Relaxed surfaces of HfVGa (I4/mmm)

Miller indices refer to the conventional cell with roughly a = 3.7 Å, c = 14.6 Å. A slab's termination, or an adsorbate's site, needn't be the most stable one. Unless it was free, the lattice is the bulk crystal's, which may come from another functional.

A (001) slab (4 Ga, 4 Hf and 4 V atoms), relaxed in PBEsol:
12
Lattice="3.6666 0 0 0 3.6666 0 0 0 27.5087" pbc="T T F"
Hf 0 0 7.776
Ga 1.833 1.833 8.239
V 1.833 0 10.106
V 0 1.833 10.106
Ga 1.833 1.833 11.976
Hf 0 0 12.724
Hf 1.833 1.833 14.785
Ga 0 0 15.532
V 1.833 0 17.402
V 0 1.833 17.402
Ga 0 0 19.27
Hf 1.833 1.833 19.732

A (112) slab (10 Ga, 10 Hf and 10 V atoms), relaxed in PBEsol:
30
Lattice="5.1854 0 0 0 7.7368 0 0 0 25.9741" pbc="T T F"
Ga 0 0.851 7.275
Hf 2.593 1.621 7.875
V 1.091 6.453 8.261
V 4.094 6.453 8.261
Hf 0 3.531 8.524
Ga 2.593 4.348 8.466
Ga 2.593 7.707 9.966
Hf 0 0.729 10.151
V 1.304 5.537 10.587
V 3.881 5.537 10.587
Hf 2.593 2.704 10.8
Ga 0 3.371 11.173
Ga 0 6.887 12.411
Hf 2.593 7.589 12.655
V 1.296 4.696 12.987
V 3.889 4.696 12.987
Hf 0 1.803 13.319
Ga 2.593 2.504 13.563
Ga 2.593 6.021 14.801
Hf 0 6.688 15.174
V 1.289 3.854 15.387
V 3.897 3.854 15.387
Hf 2.593 0.926 15.824
Ga 0 1.685 16.008
Ga 0 5.044 17.508
Hf 2.593 5.861 17.45
V 1.501 2.938 17.713
V 3.684 2.938 17.713
Hf 0 0.034 18.099
Ga 2.593 0.804 18.699

A (110) slab (10 Ga, 10 Hf and 10 V atoms), relaxed in PBEsol:
30
Lattice="5.1854 0 0 -2.5927 7.2894 0 0 0 27.9634" pbc="T T F"
V 5.098 0 8.217
Ga 2.505 1.613 8.516
Ga -0.088 5.677 8.516
Hf -0.088 2.703 8.926
Hf 2.505 4.586 8.926
V 1.178 0 10.129
V 3.832 0 10.13
Hf 2.505 2.597 11.289
Hf -0.088 4.692 11.289
Ga -0.088 1.853 11.445
Ga 2.505 5.437 11.445
V 1.208 0 12.723
V 3.802 0 12.723
Ga 2.505 1.889 13.982
Hf -0.088 2.622 13.982
Hf 2.505 4.668 13.982
Ga -0.088 5.4 13.982
V 1.208 0 15.24
V 3.802 0 15.24
Ga -0.088 1.853 16.518
Ga 2.505 5.437 16.518
Hf 2.505 2.597 16.674
Hf -0.088 4.692 16.674
V 1.178 0 17.834
V 3.832 0 17.834
Hf -0.088 2.703 19.037
Hf 2.505 4.586 19.037
Ga 2.505 1.613 19.448
Ga -0.088 5.677 19.448
V 5.098 0 19.746

A (114) slab (10 Ga, 10 Hf and 10 V atoms), relaxed in PBEsol:
30
Lattice="5.1854 0 0 2.5927 8.9456 0 0 0 24.3634" pbc="T T F"
Hf 2.593 1.004 7.681
Ga 2.593 5.985 7.72
Ga 5.185 1.578 7.805
V 1.47 3.663 8.139
V 3.715 3.663 8.139
Hf 5.185 6.54 8.518
Hf 2.593 8.233 9.509
V 1.298 2.148 10.109
V 3.888 2.148 10.109
Ga 5.185 4.402 10.124
Ga 5.185 8.849 10.062
Hf 2.593 5.087 10.462
Hf 5.185 6.751 11.689
Ga 2.593 7.362 12.129
V 1.296 0.68 12.182
V 3.889 0.68 12.182
Ga 2.593 2.943 12.234
Hf 5.185 3.554 12.675
Hf 2.593 5.218 13.902
Ga 5.185 5.903 14.24
Ga 5.185 1.456 14.302
V 3.888 8.157 14.254
V 6.483 8.157 14.254
Hf 2.593 2.073 14.855
Hf 5.185 3.766 15.846
V 3.715 6.642 16.225
V 6.655 6.642 16.225
Ga 2.593 4.32 16.643
Ga 5.185 8.727 16.559
Hf 5.185 0.356 16.683

A (314) slab (20 Ga, 20 Hf and 20 V atoms), relaxed in PBEsol:
60
Lattice="7.7368 0 0 1.7377 11.4639 0 0 0 25.4216" pbc="T T F"
Hf 5.31 9.515 7.642
Ga 5.218 3.951 7.743
Ga 1.658 7.014 7.693
V 8.077 10.415 8.028
Hf 1.556 0.637 8.092
V 7.129 5.608 8.286
Ga 4.321 0.481 8.576
Ga 0.862 3.318 8.605
Hf 4.498 6.499 8.571
V 7.307 7.991 8.829
V 6.413 1.946 8.947
Hf 2.601 9.12 9.087
Hf 3.535 2.855 9.697
V 6.418 4.211 10.021
Ga 9.414 11.442 10.035
Hf 1.551 5.581 10.098
Ga 5.135 8.608 10.088
V 7.268 10.051 10.1
Hf 4.419 11.116 10.775
Ga 4.228 5.204 10.935
V 6.474 6.589 10.933
V 5.537 0.99 11.038
Ga 8.675 8.07 11.032
Hf 0.737 2.254 11.222
Hf 3.548 7.624 11.96
Ga 3.361 1.836 12.189
V 5.538 3.285 12.213
Ga 7.756 4.691 12.19
V 6.455 8.934 12.256
Hf 1.583 10.278 12.472
Hf 2.678 4.322 12.949
Ga 6.899 1.299 13.232
V 5.543 5.665 13.166
Ga 4.242 9.908 13.231
V 6.46 11.314 13.209
Hf 8.45 6.975 13.462
Hf 1.787 0.882 14.2
V 4.724 2.145 14.384
Ga 3.323 6.53 14.389
V 5.524 8.01 14.489
Ga 7.77 9.395 14.487
Hf 7.579 3.483 14.647
V 4.731 4.548 15.322
Ga 6.863 5.992 15.334
Hf 2.71 9.019 15.324
Ga 2.584 3.158 15.387
V 5.58 10.389 15.401
Hf 6.725 0.28 15.725
Hf 1.661 5.48 16.334
V 3.848 1.19 16.475
V 4.692 6.609 16.592
Ga 5.94 2.655 16.845
Ga 3.399 11.282 16.817
Hf 7.5 8.1 16.851
V 4.869 8.992 17.135
Hf 0.967 2.498 17.329
V 3.921 4.184 17.394
Ga 2.603 7.586 17.729
Ga 6.78 10.648 17.679
Hf 6.688 5.084 17.78

A (118) slab (14 Ga, 14 Hf and 14 V atoms), relaxed in PBEsol:
42
Lattice="5.1854 0 0 2.5927 12.6763 0 0 0 26.7246" pbc="T T F"
Hf 5.185 7.09 7.835
Ga 2.593 7.618 7.942
Hf 2.593 5.097 9.088
V 4.055 9.409 9.073
V 6.316 9.409 9.073
Ga 5.185 11.722 9.431
Ga 5.185 5.137 9.617
V 3.877 7.272 10.415
V 6.494 7.272 10.415
Hf 2.593 11.929 10.391
Hf 5.185 2.668 10.63
Ga 2.593 3.141 11.039
Ga 2.593 9.395 11.191
Hf 5.185 9.93 11.729
Hf 2.593 0.524 11.851
V 1.282 5.212 11.893
V 3.903 5.212 11.893
Ga 5.185 0.945 12.597
Ga 5.185 7.331 12.688
Hf 2.593 7.747 13.299
V 1.296 3.081 13.362
V 3.889 3.081 13.362
Hf 2.593 11.091 13.425
Ga 5.185 11.507 14.036
Ga 2.593 5.216 14.127
V 1.31 0.95 14.832
V 3.875 0.95 14.832
Hf 5.185 5.637 14.873
Hf 5.185 8.907 14.996
Ga 2.593 9.442 15.533
Ga 5.185 3.02 15.686
Hf 2.593 3.494 16.095
Hf 2.593 6.908 16.333
V 3.877 11.565 16.31
V 6.494 11.565 16.31
Ga 2.593 1.024 17.108
Ga 5.185 7.116 17.294
Hf 5.185 1.065 17.636
V 4.055 9.428 17.651
V 6.316 9.428 17.651
Ga 2.593 11.22 18.782
Hf 5.185 11.747 18.889

A (107) slab (24 Ga, 24 Hf and 24 V atoms), relaxed in PBEsol:
72
Lattice="7.3332 0 0 -1.8333 14.7589 0 0 0 25.8656" pbc="T T F"
Ga -0.107 12.55 7.561
Ga 3.781 12.55 7.564
V -0.002 0.412 7.904
Hf 1.836 10.674 8.121
Hf 5.501 10.533 8.177
V 1.999 0.084 8.597
V 5.326 0.078 8.59
Ga 1.601 2.574 8.84
Ga 5.727 2.56 8.84
Hf -0.018 4.756 8.921
Hf 3.68 4.408 9.035
V 1.828 13.138 9.327
Ga 0.034 9.033 9.417
Ga 3.634 9.041 9.415
V 5.508 13.13 9.48
Hf 1.842 7.057 9.85
Hf 5.491 7.092 9.851
V 0.068 11.541 10.232
V 3.605 11.541 10.233
Hf 3.663 1.411 10.557
Hf 0.006 1.225 10.703
Ga 0.057 14.072 11.009
Ga 3.614 14.075 10.996
V 5.5 9.969 11.079
V 1.835 9.893 11.154
Ga -0.007 5.873 11.383
Ga 3.674 5.856 11.376
Hf 1.826 3.908 11.463
Hf 5.508 3.891 11.474
V -0.048 8.384 11.987
V 3.717 8.376 11.982
Hf 1.845 12.786 12.545
Hf 5.491 12.836 12.492
Ga -0.013 10.846 12.759
Ga 3.682 10.841 12.764
V 1.84 6.831 12.9
V 5.493 6.746 12.965
Ga 0.013 2.73 13.107
Ga 3.651 2.735 13.102
Hf 5.488 0.791 13.321
Hf 1.842 0.741 13.374
V 0.048 5.193 13.879
V 3.617 5.201 13.884
Hf 1.826 9.686 14.392
Hf 5.507 9.669 14.403
Ga 0.007 7.704 14.483
Ga 3.66 7.721 14.489
V 5.498 3.684 14.711
V 1.833 3.608 14.786
Ga 1.886 14.261 14.87
Ga 5.443 14.264 14.857
Hf -0.006 12.352 15.163
Hf 3.67 12.165 15.308
V -0.068 2.036 15.633
V 3.728 2.036 15.633
Hf 1.842 6.485 16.014
Hf 5.491 6.519 16.015
V 1.825 0.447 16.385
Ga -0.034 4.544 16.449
V 5.505 0.439 16.539
Ga 3.7 4.536 16.45
Hf 3.653 9.169 16.831
Hf 0.018 8.821 16.945
Ga 1.606 11.017 17.026
Ga 5.732 11.003 17.025
V 2.007 13.499 17.276
V 5.334 13.493 17.269
Hf 5.497 2.903 17.745
Hf 1.832 3.043 17.689
V 0.002 13.164 17.962
Ga 0.107 1.027 18.304
Ga 3.552 1.027 18.302

A (111) slab (18 Ga, 18 Hf and 18 V atoms), relaxed in PBEsol:
54
Lattice="5.1854 0 0 -2.5927 14.8076 0 0 0 26.4869" pbc="T T F"
Ga 2.655 9.45 7.611
Hf 0.048 10.391 8.055
V 0.111 0.096 8.222
Ga 0.078 13.295 8.248
Hf 2.678 12.163 8.502
V 1.428 7.494 8.742
Ga 2.624 1.602 8.771
V 3.462 7.385 9.075
Hf 0.032 2.546 9.413
Ga 0.004 5.434 9.414
Hf 2.601 4.588 9.681
V 1.402 14.582 10.129
V -1.255 14.563 10.161
Ga 0.023 8.951 10.32
Hf 2.618 9.761 10.484
Hf 0.046 11.807 10.787
Ga 2.648 12.515 11.124
V 1.476 6.948 11.214
V -1.154 6.914 11.445
Hf 2.655 2.121 11.622
Ga 0.065 1.368 11.822
Hf 0.084 4.19 11.95
Ga 2.67 4.845 12.353
V 1.331 14.124 12.624
V -1.279 14.111 12.711
Ga 2.663 8.566 12.94
Hf 0.081 9.313 12.999
Hf 2.673 11.31 13.488
Ga 0.071 12.056 13.547
V 1.314 6.511 13.776
V 3.924 6.498 13.863
Ga 2.67 0.97 14.134
Hf 0.084 1.625 14.537
Ga 0.065 4.447 14.665
Hf 2.655 3.694 14.865
V 1.439 13.708 15.042
V -1.117 13.674 15.273
Ga 0.055 8.107 15.363
Hf 2.639 8.816 15.7
Hf 0.026 10.862 16.003
Ga 2.615 11.671 16.167
V 1.338 6.059 16.326
V 3.994 6.04 16.358
Hf 2.601 1.227 16.806
Ga 0.004 0.381 17.073
Hf 0.032 3.269 17.073
V 0.869 13.238 17.412
Ga 2.624 4.213 17.716
V -1.165 13.129 17.744
Hf 0.085 8.459 17.985
Ga 2.67 7.328 18.239
V 0.111 5.719 18.265
Hf 2.64 10.232 18.432
Ga 0.062 11.172 18.876

A (116) slab (12 Ga, 12 Hf and 12 V atoms), relaxed in PBEsol:
36
Lattice="5.1854 0 0 0 10.6599 0 0 0 25.9" pbc="T T F"
Hf 0 8.44 7.778
Ga 2.593 8.9 7.892
V 1.148 0.206 8.717
V 4.038 0.206 8.717
Ga 0 2.538 8.721
Hf 2.593 6.507 9.318
Hf 2.593 2.916 9.631
Ga 0 6.791 9.85
V 1.314 8.98 10.351
V 3.872 8.98 10.351
Ga 2.593 0.527 10.829
Hf 0 4.331 10.94
Hf 0 1.124 11.259
Ga 2.593 4.961 11.535
V 1.302 7.153 12.079
V 3.883 7.153 12.079
Ga 0 9.357 12.568
Hf 2.593 2.555 12.757
Hf 2.593 9.817 13.143
Ga 0 3.014 13.332
V 1.302 5.218 13.821
V 3.883 5.218 13.821
Ga 2.593 7.41 14.365
Hf 0 0.587 14.641
Hf 0 8.04 14.96
Ga 2.593 1.184 15.071
V 1.314 3.392 15.549
V 3.872 3.392 15.549
Ga 0 5.58 16.05
Hf 2.593 9.455 16.269
Hf 2.593 5.865 16.582
V 1.148 1.506 17.183
V 4.038 1.506 17.183
Ga 0 9.833 17.179
Ga 2.593 3.471 18.008
Hf 0 3.932 18.122

A (113) slab (18 Ga, 18 Hf and 18 V atoms), relaxed in PBEsol:
54
Lattice="5.1854 0 0 2.5927 16.5239 0 0 0 24.696" pbc="T T F"
Ga 5.185 8.073 7.28
Hf 5.185 3.177 7.834
Ga 2.593 3.742 7.895
V 1.135 5.859 7.988
V 4.051 5.859 7.988
Hf 2.593 8.734 7.991
Ga 5.185 15.743 8.366
Hf 5.185 10.512 8.932
Ga 2.593 11.355 8.953
V 4.114 13.455 9.044
V 6.257 13.455 9.044
Hf 2.593 16.374 9.118
Hf 2.593 1.672 9.86
Ga 2.593 6.833 9.875
V 1.299 4.59 10.119
V 3.886 4.59 10.119
Hf 5.185 7.531 10.13
Ga 5.185 2.356 10.326
Hf 2.593 9.41 11.023
Ga 2.593 14.416 10.958
V 3.887 12.189 11.232
V 6.484 12.189 11.232
Hf 5.185 15.204 11.16
Ga 5.185 9.948 11.549
Ga 5.185 5.631 12.13
Hf 5.185 0.461 12.192
V 1.296 3.38 12.348
V 3.889 3.38 12.348
Hf 2.593 6.3 12.504
Ga 2.593 1.13 12.566
Ga 5.185 13.336 13.147
Hf 5.185 8.08 13.536
V 3.887 11.096 13.464
V 6.484 11.096 13.464
Ga 2.593 8.869 13.738
Hf 2.593 13.874 13.673
Ga 2.593 4.405 14.37
V 1.293 2.171 14.577
V 3.892 2.171 14.577
Hf 5.185 15.754 14.566
Hf 5.185 5.088 14.836
Ga 2.593 16.452 14.821
Hf 2.593 6.91 15.578
V 4.114 9.83 15.651
V 6.257 9.83 15.651
Ga 2.593 11.93 15.743
Hf 5.185 12.773 15.764
Ga 5.185 7.541 16.33
V 1.458 0.901 16.708
V 3.727 0.901 16.708
Hf 2.593 14.55 16.705
Ga 5.185 3.018 16.801
Hf 2.593 3.584 16.862
Ga 5.185 15.212 17.416

A (217) slab (32 Ga, 32 Hf and 32 V atoms), relaxed in PBEsol:
96
Lattice="9.3137 0 0 -1.4435 16.3339 0 0 0 25.3069" pbc="T T F"
Ga 0.628 14.233 7.47
Ga 1.454 5.812 7.689
V 7.383 14.593 7.794
Hf 2.728 3.445 8.018
Hf 1.891 11.925 8.054
V 8.138 12.509 8.291
Ga 7.049 2.32 8.436
V 0.033 3.745 8.574
Hf 5.701 4.784 8.562
Ga 6.438 10.481 8.574
Hf 5.129 12.97 8.611
Ga 2.737 0.878 8.709
V 0.264 1.655 8.76
Ga 2.061 9.321 8.782
V -0.284 10.487 8.993
Hf 2.722 14.931 9.106
Hf 3.457 6.957 9.192
V -0.484 15.501 9.404
V 0.45 7.485 9.479
Ga 7.963 5.672 9.692
Hf 5.747 16.098 9.666
Hf 6.519 7.959 9.77
Hf 4.818 2.042 10.165
V 1.178 5.181 10.219
V 0.38 13.206 10.199
Ga 7.1 13.826 10.167
Ga 3.631 4.466 10.271
Hf 4.227 10.226 10.293
Ga 2.946 12.598 10.351
V 1.766 2.599 10.628
V 1.154 10.822 10.878
Hf 8.006 3.181 10.969
Ga -0.063 0.778 11.148
Ga -0.729 9.022 11.173
Hf 7.311 11.379 11.155
V 2.46 0.08 11.297
V 1.792 8.293 11.302
Ga 3.556 15.96 11.442
Ga 4.369 7.825 11.542
Hf 5.708 5.483 11.641
Hf 4.919 13.655 11.806
V 2.617 5.978 12.117
V 1.859 14.137 12.134
Hf 8.683 6.537 12.274
Hf -1.259 14.722 12.448
Ga 0.72 4.187 12.533
Ga 5.734 2.956 12.634
V 3.215 3.566 12.588
V 2.559 11.76 12.719
Ga 0.04 12.369 12.673
Ga 5.053 11.138 12.774
Hf 7.033 0.603 12.859
Hf 6.404 8.789 13.033
V 3.915 1.189 13.173
V 3.157 9.347 13.19
Hf 0.855 1.67 13.501
Hf 0.066 9.842 13.666
Ga 1.405 7.5 13.765
Ga 0.775 15.699 13.865
V 3.982 7.033 14.005
V 3.313 15.246 14.01
Ga 6.503 6.304 14.134
Hf 7.777 3.946 14.152
Ga 5.836 14.548 14.158
Hf 7.082 12.144 14.338
V 4.62 4.504 14.429
V 4.008 12.727 14.679
Ga 2.827 2.728 14.955
Hf 1.547 5.1 15.014
Ga 2.143 10.859 15.036
Ga 7.987 1.499 15.14
V 5.394 2.12 15.108
V 4.595 10.145 15.087
Hf 0.955 13.284 15.142
Hf 8.569 7.367 15.537
Ga 7.125 9.654 15.615
Hf 7.897 15.561 15.641
V 5.324 7.84 15.828
V 4.814 16.158 15.903
Hf 2.317 8.369 16.115
Hf 3.051 0.395 16.201
V 6.058 4.839 16.314
Ga 3.713 6.004 16.524
V 5.51 13.67 16.547
Ga 3.037 14.447 16.598
Hf 0.645 2.355 16.696
Ga 8.649 4.844 16.733
Hf 0.073 10.541 16.744
V 5.741 11.581 16.733
Ga 8.039 13.006 16.871
V 6.95 2.817 17.016
Hf 3.883 3.401 17.253
Hf 3.046 11.881 17.289
V 7.705 0.733 17.513
Ga 4.32 9.514 17.618
Ga 5.146 1.092 17.837

A (103) slab (20 Ga, 20 Hf and 20 V atoms), relaxed in PBEsol:
60
Lattice="3.6666 0 0 0 18.263 0 0 0 29.6347" pbc="T T F"
V 1.833 0.059 7.789
Ga 0 6.423 7.843
Ga 1.833 15.746 7.758
Hf 1.833 4.749 8.943
Hf 0 14.046 8.904
Hf 0 2.03 9.035
V 0 17.198 9.015
Hf 1.833 11.365 9.121
V 1.833 7.667 9.187
Ga 0 9.429 9.735
Ga 1.833 0.41 10.208
V 1.833 16.088 10.427
V 0 6.826 10.506
Ga 0 4.276 10.835
Ga 1.833 13.53 10.787
Hf 0 11.732 11.659
Hf 1.833 2.621 11.846
Hf 1.833 9.005 11.843
V 1.833 5.788 11.928
V 0 14.958 11.902
Hf 0 18.139 12.09
Ga 0 7.336 13.028
Ga 1.833 16.411 13.011
V 1.833 13.825 13.339
V 0 4.73 13.414
Ga 1.833 11.247 13.616
Ga 0 2.152 13.753
Hf 1.833 0.421 14.714
Hf 0 9.574 14.682
V 0 12.726 14.762
V 1.833 3.626 14.873
Hf 0 15.931 14.921
Hf 1.833 6.779 14.953
Ga 1.833 14.2 15.882
Ga 0 5.105 16.019
V 1.833 11.622 16.221
V 0 2.527 16.296
Ga 1.833 9.016 16.607
Ga 0 18.204 16.624
Hf 1.833 16.477 17.544
V 1.833 1.395 17.733
V 0 10.564 17.706
Hf 0 7.347 17.792
Hf 0 13.732 17.789
Hf 1.833 4.621 17.975
Ga 0 2.823 18.848
Ga 1.833 12.076 18.8
V 1.833 9.527 19.129
V 0 0.265 19.208
Ga 0 15.943 19.427
Ga 1.833 6.923 19.9
V 0 8.686 20.447
Hf 0 4.987 20.514
Hf 1.833 14.323 20.6
V 1.833 17.417 20.62
Hf 1.833 2.307 20.731
Hf 0 11.604 20.692
Ga 1.833 9.93 21.792
V 0 16.294 21.846
Ga 0 0.606 21.876
